Relaxed structures from a DFT study of an O vacancy near the interface of Al2O3 on 4H-SiC(0001)

They can include metastable forms and reference structures, such as a clean host or a free molecule. Learned potentials proposed many of the starting structures, and made any amorphous part.

A periodic cell (Al50C75H4O81Si75), relaxed in r2SCAN:
285
Lattice="11.0974 0 0 -0.4268 11.0892 0 0.2194 0.2714 24.2736" pbc="T T T"
C 8.138 0.77 0.102
C 10.316 3.077 0.209
C 7.27 3.719 0.189
C 4.179 4.473 0.183
C 6.438 6.641 0.181
C 0.425 8.205 0.163
C 5.557 9.61 0.19
C 0.013 0.086 0.314
C 5.127 1.51 0.28
C 3.424 7.536 0.306
C 8.635 8.892 0.266
C 2.532 10.489 0.292
C 2.186 2.333 0.412
C 1.297 5.23 0.431
C 9.428 5.965 0.41
Si 6.444 0.254 0.789
Si 8.574 2.505 0.772
Si 5.543 3.271 0.796
Si 4.705 6.196 0.783
Si 6.856 8.382 0.795
Si 0.428 1.833 0.907
Si 7.691 5.433 0.875
Si 1.693 7.025 0.863
Si 3.903 9.221 0.929
Si 0.829 9.895 0.892
Si 8.958 10.664 0.861
Si 3.462 1.077 0.986
Si 10.677 4.732 1.039
Si 9.885 7.689 0.968
Si 2.607 4.043 1.11
C 6.439 0.297 2.717
C 8.578 2.515 2.711
C 5.566 3.27 2.726
C 4.712 6.227 2.719
C 6.879 8.428 2.717
C 3.451 1.053 2.833
C 0.466 1.803 2.795
C 7.704 5.464 2.771
C 1.735 6.972 2.773
C 9.864 7.7 2.828
C 3.866 9.216 2.797
C 0.887 9.919 2.779
C 8.993 10.661 2.758
C 2.596 4.016 2.917
C 10.701 4.741 2.874
Si 1.733 0.555 3.428
Si 9.841 1.297 3.401
Si 6.864 2.03 3.354
Si 8.973 4.233 3.424
Si 5.994 4.991 3.388
Si 3.029 5.766 3.441
Si 8.138 7.196 3.404
Si 5.164 7.948 3.374
Si 2.165 8.695 3.426
Si 10.271 9.434 3.422
Si 7.287 10.158 3.379
Si 4.323 10.915 3.43
Si 3.898 2.778 3.46
Si 0.878 3.507 3.489
Si 0.042 6.478 3.461
C 1.743 0.555 5.314
C 9.849 1.301 5.3
C 6.863 2.033 5.272
C 3.889 2.775 5.336
C 8.989 4.247 5.315
C 6.002 4.995 5.291
C 3.029 5.747 5.327
C 0.044 6.474 5.338
C 8.142 7.208 5.301
C 5.16 7.948 5.284
C 2.173 8.689 5.316
C 10.28 9.437 5.308
C 7.289 10.162 5.283
C 4.311 10.909 5.314
C 0.89 3.511 5.355
Si 6.445 0.308 5.927
Si 3.454 1.047 5.946
Si 0.461 1.782 5.95
Si 8.56 2.525 5.935
Si 5.599 3.271 5.937
Si 7.711 5.485 5.935
Si 4.738 6.23 5.945
Si 9.85 7.709 5.938
Si 6.863 8.442 5.933
Si 3.886 9.181 5.939
Si 0.891 9.918 5.943
Si 8.994 10.664 5.928
Si 2.606 4.013 5.958
Si 10.701 4.746 5.957
Si 1.749 6.968 5.963
C 6.44 0.306 7.814
C 3.455 1.049 7.824
C 0.471 1.781 7.827
C 8.559 2.528 7.826
C 5.601 3.276 7.824
C 2.61 4.01 7.84
C 10.708 4.746 7.835
C 7.724 5.492 7.82
C 4.742 6.228 7.836
C 1.754 6.958 7.843
C 9.855 7.713 7.814
C 6.863 8.445 7.825
C 3.885 9.181 7.832
C 0.899 9.91 7.822
C 8.999 10.666 7.812
Si 5.17 1.549 8.447
Si 10.276 3.011 8.443
Si 10.716 11.139 8.448
Si 8.136 0.796 8.456
Si 2.182 2.283 8.463
Si 7.296 3.784 8.484
Si 4.322 4.5 8.475
Si 1.323 5.232 8.479
Si 9.429 5.993 8.46
Si 6.452 6.717 8.48
Si 3.462 7.459 8.48
Si 0.467 8.184 8.464
Si 8.572 8.941 8.457
Si 5.59 9.675 8.486
Si 2.603 10.414 8.465
C 5.167 1.558 10.315
C 10.27 3 10.316
C 9.45 6.009 10.33
C 8.575 8.95 10.335
C 10.727 11.126 10.33
C 8.123 0.792 10.353
C 2.19 2.287 10.368
C 7.302 3.802 10.406
C 4.321 4.493 10.376
C 1.325 5.215 10.381
C 6.461 6.715 10.369
C 3.457 7.459 10.378
C 0.481 8.172 10.353
C 5.585 9.675 10.403
C 2.604 10.422 10.36
Si 0.467 1.773 10.911
Si 8.56 2.519 10.901
Si 9.005 10.666 10.94
Si 6.408 0.322 11.004
Si 3.476 1.059 10.957
Si 5.597 3.262 11.007
Si 2.616 4.007 10.984
Si 10.687 4.736 10.957
Si 4.758 6.229 10.979
Si 1.751 6.931 10.986
Si 9.861 7.73 10.974
Si 6.878 8.437 11.023
Si 3.875 9.185 11.002
Si 0.907 9.889 10.963
Si 7.78 5.548 11.06
H 0.476 1.74 12.388
O 10.574 4.657 12.538
H 4.726 6.204 12.472
O 6.221 0.446 12.645
O 3.586 1.115 12.618
O 8.474 2.466 12.56
O 1.843 6.892 12.644
O 9.782 7.901 12.625
O 6.942 8.312 12.619
O 0.904 9.691 12.61
O 9.124 10.754 12.573
O 5.565 3.132 12.674
O 2.734 4.006 12.661
O 8.01 5.71 12.691
O 3.751 9.297 12.653
Al 8.152 7.462 13.576
Al 4.292 10.944 13.591
Al 6.932 2.305 13.674
Al 3.757 2.73 13.719
Al 9.327 4.129 13.664
Al 2.095 8.521 13.672
Al 10.263 9.443 13.717
Al 9.628 1.057 13.786
Al 2.59 5.432 13.941
O 10.32 2.66 14.2
O 10.587 11.161 14.426
O 8.003 1.022 14.585
O 7.715 3.743 14.578
O 8.789 8.905 14.631
O 2.785 10.229 14.647
O 4.923 1.694 14.693
O 2.123 1.85 14.714
O 2.957 7.103 14.704
O 3.86 4.289 14.807
O 0.561 8.762 14.802
O 1.233 4.644 14.923
Al 1.208 11.17 14.871
Al 0.735 2.9 15.04
O 9.699 5.31 15.03
O 5.292 10.325 15.099
O 7.585 6.872 15.238
Al 7.831 5.163 15.674
Al 6.732 11.164 15.758
Al 0.099 5.612 15.889
Al 3.955 9.598 16.065
Al 8.189 8.379 16.225
Al 4.766 1.43 16.438
Al 4.408 4.372 16.484
Al 2.959 7.188 16.465
O 6.21 4.409 16.648
O 1.084 6.894 16.628
Al 0.505 8.637 16.624
O 0.805 10.816 16.628
O 0.063 2.436 16.657
O 6.484 1.425 16.824
O 4.638 7.985 16.75
O 2.423 8.902 16.892
O 7.487 10.023 16.87
O 9.79 8.431 17.119
O 3.665 11.049 17.107
O 3.27 5.572 17.242
O 8.692 4.957 17.287
O 4.15 2.804 17.378
Al 7.025 3.019 17.487
O 0.162 4.849 17.533
Al 0.475 1.034 17.629
Al 10.053 3.562 17.678
O 7.314 7.483 17.773
O 8.651 2.484 17.903
Al 2.094 10.546 17.9
Al 1.752 5.278 18.237
Al 8.606 6.391 18.348
Al 5.544 7.723 18.259
O 2.066 1.197 18.479
O 0.661 9.018 18.564
Al 7.256 10.174 18.634
O 9.931 11.242 18.575
Al 10.012 8.924 18.916
O 5.679 9.452 18.908
Al 3.439 2.301 19.025
O 2.206 3.733 19.011
O 10.62 2.719 19.242
O 6.389 3.326 19.224
Al 9.319 1.41 19.298
O 7.627 0.696 19.413
O 5.53 6.196 19.399
O 9.826 7.148 19.406
O 4.933 1.023 19.51
O 2.658 10.084 19.508
O 1.557 6.483 19.56
O 3.736 7.884 19.554
Al 1.986 8.333 19.605
O 8.394 9.319 19.636
Al 4.361 10.332 19.695
O 8.239 5.366 19.761
Al 6.595 4.928 19.932
Al 6.401 1.78 20.083
Al 1.05 2.904 20.07
Al 4.448 6.821 20.697
O 3.452 2.532 20.873
Al 9.396 6.188 20.913
O 1.176 1.354 21.02
O 10.39 9.561 21.107
O 9.499 1.03 21.184
O 0.735 4.223 21.21
Al 1.419 5.938 21.25
O 1.659 8.515 21.441
Al 8.54 9.108 21.433
O 4.42 10.057 21.448
O 3.294 5.693 21.489
Al 10.588 11.314 21.528
O 7.14 2.205 21.72
O 6.503 5.015 21.743
O 8.244 7.319 21.688
O 5.644 7.698 21.722
O 10.94 6.702 21.815
O 7.173 10.205 21.946
Al 2.642 1.48 22.015
O 9.247 4.576 22.02
Al 2.925 9.453 22.207
Al 8.167 0.801 22.371
Al 7.646 3.835 22.498
Al 6.818 6.665 22.504
Al 0.033 8.437 22.453
Al 5.648 9.374 22.518
Al 10.864 4.193 22.71
Al 3.288 4.463 22.782
O 2.606 11.032 22.996
O 9.323 9.113 23.135
O 0.358 0.4 23.168
O 2.625 2.777 23.216
O 1.508 5.168 23.233
O 3.699 8.246 23.184
H 5.276 1.765 23.457
H 9.689 6.278 23.596

A periodic cell (Al100C150H8O161Si150, charge +2), relaxed in HSE06:
569
Lattice="10.6706 11.0892 0 -11.5242 11.0892 0 0.2194 0.2714 24.2736" pbc="T T T"
C -3.373 11.873 0.125
C 7.737 11.862 0.113
C -0.793 3.071 0.221
C -3.826 3.724 0.195
C 4.267 4.432 0.167
C -4.644 6.638 0.229
C 0.424 8.206 0.177
C -5.528 9.612 0.197
C 5.573 9.608 0.189
C -1.203 14.187 0.24
C -4.23 14.819 0.219
C 3.764 15.575 0.248
C -5.053 17.733 0.202
C 0 19.288 0.218
C 0.048 0.07 0.295
C -7.681 7.529 0.308
C 3.424 7.509 0.282
C -2.446 8.895 0.264
C -8.521 10.474 0.275
C 2.538 10.49 0.271
C -0.399 11.182 0.276
C -6.368 12.597 0.319
C 4.717 12.605 0.287
C -2.865 19.982 0.264
C 2.201 2.333 0.359
C 1.274 5.229 0.365
C -1.661 5.963 0.42
C 1.781 13.428 0.373
C -2.068 17.054 0.433
C 0.883 16.322 0.481
Si -2.516 2.507 0.783
Si -6.386 6.211 0.823
Si 4.729 6.179 0.764
Si -4.225 8.384 0.809
Si 6.88 8.384 0.799
Si -5.061 11.342 0.817
Si 6.035 11.347 0.788
Si -2.935 13.602 0.798
Si -5.938 14.348 0.847
Si 5.127 14.361 0.821
Si 0.445 1.83 0.871
Si -3.393 5.43 0.899
Si 1.689 7.008 0.856
Si -7.191 9.217 0.929
Si 3.907 9.203 0.907
Si -10.229 9.891 0.898
Si 0.836 9.896 0.886
Si -2.121 10.668 0.856
Si 8.99 10.663 0.86
Si 0.018 12.927 0.885
Si -3.809 16.525 0.898
Si 1.273 18.119 0.91
Si 2.621 4.049 0.995
Si -1.202 7.688 0.98
Si -8.052 12.158 0.985
Si 3.049 12.162 0.979
Si -1.62 18.781 0.998
Si -0.409 4.73 1.051
Si -0.829 15.825 1.095
Si 2.189 15.124 1.154
C -2.514 2.515 2.714
C -6.375 6.229 2.745
C 4.724 6.221 2.699
C -4.206 8.428 2.726
C 6.892 8.429 2.713
C -5.068 11.38 2.732
C 6.024 11.386 2.712
C -2.933 13.605 2.727
C -5.934 14.354 2.749
C 5.149 14.358 2.742
C 0.48 1.797 2.766
C 2.606 4.021 2.84
C -3.383 5.46 2.786
C 1.739 6.967 2.762
C -1.226 7.7 2.836
C -7.216 9.204 2.799
C 3.871 9.21 2.776
C -10.189 9.917 2.784
C 0.894 9.923 2.773
C -2.087 10.662 2.755
C 9.011 10.66 2.752
C -8.063 12.143 2.828
C 3.032 12.144 2.829
C 0.055 12.892 2.784
C -3.803 16.554 2.783
C 1.316 18.057 2.807
C -1.652 18.788 2.849
C -0.392 4.737 2.879
C -0.814 15.829 2.915
C 2.179 15.095 2.951
Si -1.241 1.299 3.382
Si 0.899 3.506 3.449
Si -2.114 4.229 3.425
Si -5.093 4.989 3.401
Si 3.034 5.756 3.405
Si -2.948 7.194 3.408
Si -5.921 7.948 3.386
Si 5.17 7.945 3.351
Si -8.917 8.692 3.432
Si 2.169 8.69 3.406
Si -0.813 9.434 3.421
Si -3.792 10.155 3.382
Si 7.301 10.16 3.365
Si -6.764 10.909 3.422
Si 4.331 10.911 3.413
Si -9.779 11.644 3.413
Si 1.318 11.642 3.426
Si -1.667 12.384 3.398
Si -4.644 13.112 3.365
Si 6.448 13.118 3.354
Si -7.624 13.875 3.43
Si -2.544 15.319 3.44
Si -5.519 16.081 3.383
Si -3.376 18.286 3.404
Si -1.234 20.525 3.416
Si 0.05 6.475 3.453
Si 3.486 13.858 3.476
Si 0.462 14.587 3.507
Si 2.613 16.853 3.462
Si -0.375 17.569 3.483
C -1.235 1.301 5.281
C 0.905 3.509 5.322
C -2.098 4.246 5.309
C 3.034 5.744 5.298
C 0.051 6.474 5.326
C -2.945 7.206 5.301
C -5.926 7.942 5.292
C 5.164 7.95 5.261
C -8.914 8.684 5.319
C 2.177 8.688 5.298
C -0.804 9.437 5.31
C -3.792 10.158 5.283
C 7.299 10.164 5.265
C -6.776 10.904 5.305
C 4.317 10.908 5.3
C -9.771 11.643 5.297
C 1.327 11.643 5.317
C -1.661 12.388 5.299
C -4.649 13.117 5.273
C 6.446 13.124 5.267
C -7.629 13.866 5.311
C -2.528 15.333 5.324
C -5.513 16.085 5.281
C 5.585 16.079 5.301
C 2.611 16.83 5.344
C -3.375 18.295 5.293
C -1.232 20.524 5.299
C 3.474 13.857 5.353
C 0.474 14.593 5.372
C -0.376 17.559 5.352
Si 0.474 1.783 5.918
Si 2.613 4.013 5.924
Si -0.383 4.745 5.929
Si -3.374 5.483 5.928
Si 4.741 6.231 5.912
Si 1.754 6.967 5.936
Si -1.236 7.709 5.929
Si -4.222 8.438 5.926
Si 6.869 8.442 5.895
Si -7.202 9.177 5.93
Si 3.884 9.181 5.915
Si 0.904 9.917 5.942
Si -2.09 10.661 5.924
Si 9.005 10.664 5.898
Si -5.069 11.391 5.912
Si 6.025 11.4 5.902
Si -8.061 12.137 5.917
Si -2.954 13.608 5.929
Si 8.147 13.615 5.913
Si -5.919 14.359 5.911
Si 5.183 14.357 5.944
Si -3.808 16.575 5.921
Si -1.67 18.799 5.923
Si 0.476 21.009 5.922
Si 3.037 12.129 5.952
Si 0.043 12.864 5.956
Si 2.192 15.098 5.968
Si -0.817 15.83 5.958
Si 4.321 17.312 5.952
Si 1.33 18.054 5.963
C 0.483 1.782 7.798
C 2.616 4.009 7.808
C -0.376 4.75 7.809
C -3.363 5.491 7.812
C 4.743 6.231 7.802
C 1.755 6.96 7.818
C -1.233 7.714 7.808
C -4.227 8.438 7.814
C 6.869 8.444 7.78
C -7.208 9.174 7.822
C 3.879 9.184 7.811
C 0.913 9.91 7.834
C -2.088 10.664 7.811
C 9.009 10.663 7.781
C -5.076 11.388 7.797
C 6.02 11.4 7.786
C -8.06 12.136 7.797
C 3.036 12.135 7.841
C 0.05 12.864 7.836
C -2.958 13.613 7.818
C 8.151 13.621 7.8
C -5.915 14.364 7.798
C 5.188 14.361 7.837
C -0.814 15.829 7.836
C -3.798 16.585 7.807
C 4.321 17.305 7.847
C 1.326 18.043 7.845
C -1.67 18.801 7.8
C 0.479 21.001 7.801
C 2.195 15.097 7.855
Si -0.802 3.018 8.403
Si 1.334 5.235 8.442
Si -1.657 5.994 8.44
Si 6.447 6.726 8.431
Si 3.457 7.456 8.439
Si -2.521 8.937 8.442
Si 8.57 8.943 8.413
Si 5.592 9.673 8.409
Si -8.489 10.415 8.435
Si -3.383 11.882 8.437
Si 7.726 11.891 8.402
Si -6.348 12.633 8.409
Si -9.331 13.371 8.425
Si -1.246 14.093 8.438
Si -7.199 15.59 8.426
Si -2.093 17.081 8.439
Si 0.036 19.281 8.431
Si -0.801 22.232 8.409
Si -4.637 6.712 8.468
Si 0.473 8.184 8.46
Si -5.502 9.668 8.457
Si 2.61 10.418 8.492
Si -0.372 11.132 8.454
Si 4.752 12.636 8.451
Si 1.76 13.373 8.469
Si -4.22 14.873 8.453
Si 6.891 14.872 8.47
Si 3.909 15.576 8.501
Si 0.896 16.312 8.47
Si 3.039 18.539 8.463
C -0.791 3.013 10.275
C 1.341 5.219 10.345
C -1.635 6.01 10.314
C 6.446 6.738 10.33
C 3.447 7.451 10.329
C -2.529 8.946 10.32
C 8.562 8.951 10.308
C 5.59 9.668 10.291
C -8.494 10.423 10.335
C -0.363 11.117 10.343
C -3.403 11.879 10.333
C 7.726 11.889 10.284
C -6.349 12.645 10.277
C 4.763 12.635 10.331
C -9.321 13.374 10.334
C -1.262 14.081 10.316
C -7.197 15.585 10.322
C -2.083 17.099 10.314
C 0.03 19.276 10.318
C -0.794 22.219 10.292
C -4.634 6.707 10.351
C 0.482 8.17 10.36
C -5.518 9.665 10.366
C 2.617 10.43 10.432
C 1.762 13.386 10.364
C -4.214 14.905 10.375
C 6.919 14.888 10.389
C 3.92 15.553 10.434
C 0.884 16.3 10.381
C 3.019 18.531 10.363
Si 8.186 13.605 10.839
Si 0.482 1.776 10.865
Si 2.625 4.007 10.927
Si -0.387 4.747 10.914
Si 4.741 6.229 10.925
Si 6.858 8.458 10.908
Si -7.227 9.172 10.945
Si 3.9 9.159 10.949
Si -2.098 10.66 10.915
Si 9.011 10.676 10.884
Si 6.02 11.389 10.9
Si -8.037 12.15 10.922
Si 0.044 12.859 10.903
Si -2.975 13.603 10.889
Si -5.916 14.357 10.916
Si -0.864 15.813 10.945
Si 1.292 18.034 10.902
Si -1.681 18.819 10.936
Si 0.475 20.988 10.923
Si -3.303 5.551 11.041
Si 1.755 6.929 10.967
Si -1.246 7.73 10.962
Si -4.23 8.43 10.993
Si 0.908 9.875 11.003
Si -5.117 11.399 10.957
Si 3.067 12.191 11.022
Si 5.248 14.311 11.042
Si 2.19 15.098 10.986
Si -3.768 16.664 11.008
Si 4.34 17.311 10.981
H 0.477 1.728 12.345
H 4.724 6.197 12.417
H 0.046 12.837 12.382
O -0.434 4.701 12.507
O 9.111 10.738 12.524
O 6.003 11.256 12.529
O 8.23 13.494 12.509
O -1.019 15.737 12.537
H 4.304 17.333 12.47
O 2.767 3.998 12.611
O 1.842 6.859 12.634
O -1.372 7.9 12.616
O -4.213 8.316 12.592
O 6.795 8.494 12.621
O 4.063 9.067 12.585
O -7.361 9.267 12.597
O -2.017 10.728 12.55
O -5.32 11.496 12.597
O -7.909 12.217 12.593
O 3.097 12.462 12.624
O -3.088 13.548 12.551
O -5.947 14.252 12.585
O -3.643 16.949 12.62
O 1.262 18.02 12.58
O -1.825 19.012 12.589
O 0.447 20.789 12.574
O -3.09 5.75 12.664
O 0.857 9.632 12.654
O 5.442 14.125 12.669
O 2.198 15.188 12.717
Al 5.555 9.731 13.247
Al -3.01 7.459 13.538
Al -6.821 10.858 13.469
Al -7.548 13.929 13.536
Al -3.418 18.543 13.54
Al 6.805 13.582 13.614
Al 1.582 19.638 13.624
Al -1.541 4.179 13.72
Al -0.94 9.385 13.718
Al 9.23 12.168 13.697
Al -4.647 13.361 13.683
Al -2.22 15.094 13.666
Al 1.718 16.652 13.73
Al -1.339 20.532 13.663
Al 1.879 8.377 13.795
Al -1.959 12.055 13.79
Al 2.82 13.719 13.784
Al 2.572 5.381 13.918
O -0.681 2.646 14.184
O -1.26 13.653 14.199
O -0.592 11.065 14.442
O 10.535 11.128 14.386
O -3.856 14.839 14.525
O -3.177 3.812 14.576
O -2.442 8.937 14.612
O 2.597 9.905 14.63
O -8.376 10.121 14.57
O -3.576 12.075 14.593
O 7.561 12.164 14.559
O -6.447 12.899 14.574
O 2.411 18.071 14.639
O -2.843 20.019 14.582
O 3.925 4.325 14.713
O 1.505 12.809 14.716
O 0.043 19.78 14.733
O 2.83 7.005 14.764
O 0.361 8.594 14.836
Al 1.14 10.992 14.825
Al -9.945 11.072 14.834
O -9.396 12.772 14.841
O 0.749 15.652 14.925
O 1.301 4.534 14.977
O 5.433 10.097 15.008
O 3.578 14.638 15.025
O -1.844 16.291 15.016
Al 0.806 2.79 15.081
O -1.25 5.321 15.099
O -5.903 10.344 15.069
Al 0.174 13.898 15.127
O -3.455 6.838 15.23
O -3.933 17.93 15.192
Al -3.085 5.187 15.68
Al 6.711 11.192 15.741
Al -3.688 16.211 15.673
Al -4.424 11.124 15.764
Al 3.86 9.546 15.901
Al -0.399 16.603 15.941
Al 0.227 5.506 16.006
Al -7.225 9.536 16.009
Al -2.919 8.379 16.222
Al -6.832 12.428 16.214
Al -3.346 19.465 16.203
Al -7.121 15.44 16.402
Al 2.478 18.144 16.405
Al 2.887 7.13 16.528
O 0.011 2.333 16.646
O -10.422 10.631 16.556
O 0.694 10.688 16.615
Al 3.982 15.198 16.587
O 0.593 17.903 16.627
Al 0.014 19.665 16.565
O 1.044 6.853 16.738
O 4.577 7.907 16.731
Al 0.432 8.583 16.671
O -0.518 13.477 16.72
O -5.343 15.431 16.687
O 5.784 15.446 16.743
O -6.528 7.905 16.768
O -8.734 8.793 16.775
O -5.18 12.414 16.83
O 6.026 12.549 16.791
O 2.371 8.838 16.945
O -3.721 9.981 16.909
O 7.459 10.053 16.87
O -7.574 11.029 16.968
O 3.614 10.963 16.96
O -1.367 8.44 17.148
O -7.482 13.818 17.131
O -1.762 19.492 17.103
O 2.777 16.508 17.208
O -2.309 4.899 17.312
O 3.262 5.481 17.283
O -2.796 16.113 17.277
Al 0.364 0.869 17.542
O 0.334 4.687 17.644
Al -0.099 12.002 17.585
Al 4.517 12.256 17.596
Al -4.728 13.981 17.601
Al 6.672 14.151 17.565
O -0.3 15.855 17.561
Al -0.961 3.468 17.727
O -3.769 7.393 17.716
Al -1.637 14.659 17.718
O -4.178 18.534 17.673
Al -9.092 10.383 17.797
Al 2.05 10.485 17.84
O 3.715 13.814 17.762
O -3.064 13.59 17.89
O 8.262 13.546 17.978
Al 5.645 7.654 18.131
Al -5.448 7.69 18.165
Al 1.253 16.374 18.26
Al -2.871 17.526 18.344
Al 1.877 5.16 18.426
Al -2.499 6.335 18.358
O -9.581 12.113 18.351
O 1.509 12.227 18.375
O 0.576 8.97 18.626
Al 7.212 10.156 18.645
O 9.86 11.116 18.555
O -1.371 11.348 18.589
Al -8.218 13.181 18.606
O 0.215 20.123 18.562
Al -3.945 10.24 18.694
O 5.676 9.306 18.857
O -5.512 9.379 18.895
Al -1.547 20.101 18.941
Al -1.17 8.868 18.96
Al 2.614 13.435 19.117
O -0.382 2.565 19.239
O 2.385 3.528 19.209
O 1.525 14.823 19.176
O -8.34 9.944 19.295
O 4.747 11.784 19.294
Al -2.46 12.562 19.35
O 5.967 14.383 19.297
O -5.33 14.472 19.306
O 5.446 6.303 19.409
O -1.294 7.093 19.387
Al 8.923 12.429 19.354
O -1.247 13.968 19.362
O -1.66 18.263 19.407
O -5.727 6.34 19.469
O 2.601 10.128 19.456
O -4.192 11.84 19.514
O 7.252 11.754 19.469
O -6.915 12.22 19.481
O 8.302 9.228 19.603
O -2.805 9.297 19.627
O 1.192 17.618 19.579
O 1.701 6.406 19.705
Al 1.881 8.38 19.737
Al -6.738 10.404 19.673
O -2.984 5.409 19.768
Al 4.303 9.965 19.756
O -3.345 16.547 19.756
Al 1.411 19.515 19.788
Al -4.631 4.975 19.947
Al -4.99 16.101 19.922
O 3.655 8.103 19.978
Al 5.962 12.8 20.143
Al 1.051 2.828 20.167
Al 0.245 14.1 20.174
Al -5.616 13.099 20.432
O -7.68 8.107 20.584
Al 4.446 6.854 20.849
O 3.199 13.26 20.775
Al -1.711 6.197 20.928
Al -2.115 17.34 20.921
Al -6.639 6.854 20.977
O 0.675 12.564 21.003
O -1.268 20.725 21.02
O -0.798 9.603 21.067
O -9.975 12.427 21.058
O 0.676 4.17 21.209
O -2.076 12.167 21.181
O 9.237 12.18 21.209
O 0.184 15.406 21.299
Al 1.014 17.015 21.276
Al 1.473 5.825 21.436
Al -2.57 9.134 21.446
Al 8.533 9.139 21.412
O -6.577 10.283 21.44
O 1.554 8.717 21.503
O 4.437 10.136 21.515
Al 10.772 11.309 21.509
Al -0.561 11.351 21.499
O 2.876 16.65 21.513
O 0.978 20.098 21.504
O 3.421 5.531 21.577
O -7.122 13.661 21.57
O -0.151 6.763 21.742
O -2.837 7.342 21.695
O 6.757 13.288 21.73
O -3.259 18.449 21.702
O -4.657 5.075 21.762
O -5.377 7.802 21.835
O 5.695 7.771 21.78
O -4.38 13.386 21.796
O -5.078 16.16 21.753
O -0.52 17.886 21.816
O 7.227 10.279 21.939
O -1.885 4.611 22.008
Al -8.054 9.302 22.045
O -3.863 10.276 21.974
Al 2.192 12.547 21.999
Al -8.506 12.526 22.14
O -2.323 15.785 22.055
Al 2.939 9.456 22.259
Al 7.856 11.935 22.384
Al -3.367 11.972 22.393
Al -3.484 3.868 22.497
Al -0.006 8.463 22.474
Al -5.372 9.512 22.514
Al 5.717 9.462 22.52
Al -3.893 14.995 22.533
Al -4.667 17.805 22.537
Al -0.437 19.643 22.535
Al -4.229 6.712 22.567
Al -7.586 15.186 22.593
Al -0.276 4.216 22.743
Al -0.732 15.436 22.817
Al 2.841 15.61 22.925
O -8.326 10.948 23.045
O 2.604 11.045 23.024
O -1.77 9.108 23.147
O -0.063 11.483 23.13
O -2.191 20.203 23.141
O 2.623 2.815 23.181
O 1.231 5.26 23.226
O -7.524 8.081 23.171
O 3.613 8.141 23.155
O -11.116 11.345 23.16
O 2.241 13.885 23.175
O 1.076 16.287 23.298
H -6.169 12.865 23.498
H 4.869 12.87 23.466
H -1.392 6.282 23.606
H -1.811 17.406 23.619
